Relaxed crystal structures

Sr2OsH6 (Fm-3m), relaxed in r2SCAN:
{"group": "Fm-3m", "cell": {"a": 7.617}, "sites": [["Sr", "8c", 0.25, 0.25, 0.25], ["Os", "4a", 0, 0, 0], ["H", "24e", 0.2264, 0, 0]]}

SrGa2H2 (P-3m1), relaxed in r2SCAN:
{"group": "P-3m1", "cell": {"a": 4.375, "c": 4.724}, "sites": [["Sr", "1a", 0, 0, 0], ["Ga", "2d", "1/3", "2/3", 0.4636], ["H", "2d", "1/3", "2/3", 0.109]]}

Li2SrPb (Fm-3m), relaxed in r2SCAN:
{"group": "Fm-3m", "cell": {"a": 7.244}, "sites": [["Sr", "4b", 0.5, 0.5, 0.5], ["Pb", "4a", 0, 0, 0], ["Li", "8c", 0.25, 0.25, 0.25]]}

SrYbGa4H4 (P-3m1), relaxed in r2SCAN:
{"group": "P-3m1", "cell": {"a": 4.294, "c": 9.144}, "sites": [["Sr", "1a", 0, 0, 0], ["Yb", "1b", 0, 0, 0.5], ["Ga", "2d", "1/3", "2/3", 0.2444], ["Ga", "2d", "1/3", "2/3", 0.7189], ["H", "2d", "1/3", "2/3", 0.0595], ["H", "2d", "1/3", "2/3", 0.5352]]}

SrZnGeH2 (P3m1), relaxed in r2SCAN:
{"group": "P3m1", "cell": {"a": 4.359, "c": 4.662}, "sites": [["Sr", "1a", 0, 0, 0], ["Zn", "1b", "1/3", "2/3", 0.4512], ["Ge", "1c", "2/3", "1/3", 0.5287], ["H", "1b", "1/3", "2/3", 0.0885], ["H", "1c", "2/3", "1/3", 0.8746]]}

BaSrGa4H4 (P-3m1), relaxed in r2SCAN:
{"group": "P-3m1", "cell": {"a": 4.444, "c": 9.692}, "sites": [["Sr", "1a", 0, 0, 0], ["Ba", "1b", 0, 0, 0.5], ["Ga", "2d", "1/3", "2/3", 0.2243], ["Ga", "2d", "1/3", "2/3", 0.7418], ["H", "2d", "1/3", "2/3", 0.0518], ["H", "2d", "1/3", "2/3", 0.5691]]}

SrInGaH2 (P3m1), relaxed in r2SCAN:
{"group": "P3m1", "cell": {"a": 4.593, "c": 4.843}, "sites": [["Sr", "1a", 0, 0, 0], ["In", "1b", "1/3", "2/3", 0.4793], ["Ga", "1c", "2/3", "1/3", 0.5595], ["H", "1b", "1/3", "2/3", 0.0903], ["H", "1c", "2/3", "1/3", 0.9048]]}

SrEuGa4H4 (P-3m1), relaxed in r2SCAN:
{"group": "P-3m1", "cell": {"a": 4.344, "c": 9.297}, "sites": [["Sr", "1a", 0, 0, 0], ["Eu", "1b", 0, 0, 0.5], ["Ga", "2d", "1/3", "2/3", 0.2381], ["Ga", "2d", "1/3", "2/3", 0.7261], ["H", "2d", "1/3", "2/3", 0.0571], ["H", "2d", "1/3", "2/3", 0.5452]]}

SrCaGa4H4 (P-3m1), relaxed in r2SCAN:
{"group": "P-3m1", "cell": {"a": 4.32, "c": 9.251}, "sites": [["Sr", "1a", 0, 0, 0], ["Ca", "1b", 0, 0, 0.5], ["Ga", "2d", "1/3", "2/3", 0.2389], ["Ga", "2d", "1/3", "2/3", 0.7224], ["H", "2d", "1/3", "2/3", 0.0571], ["H", "2d", "1/3", "2/3", 0.5424]]}
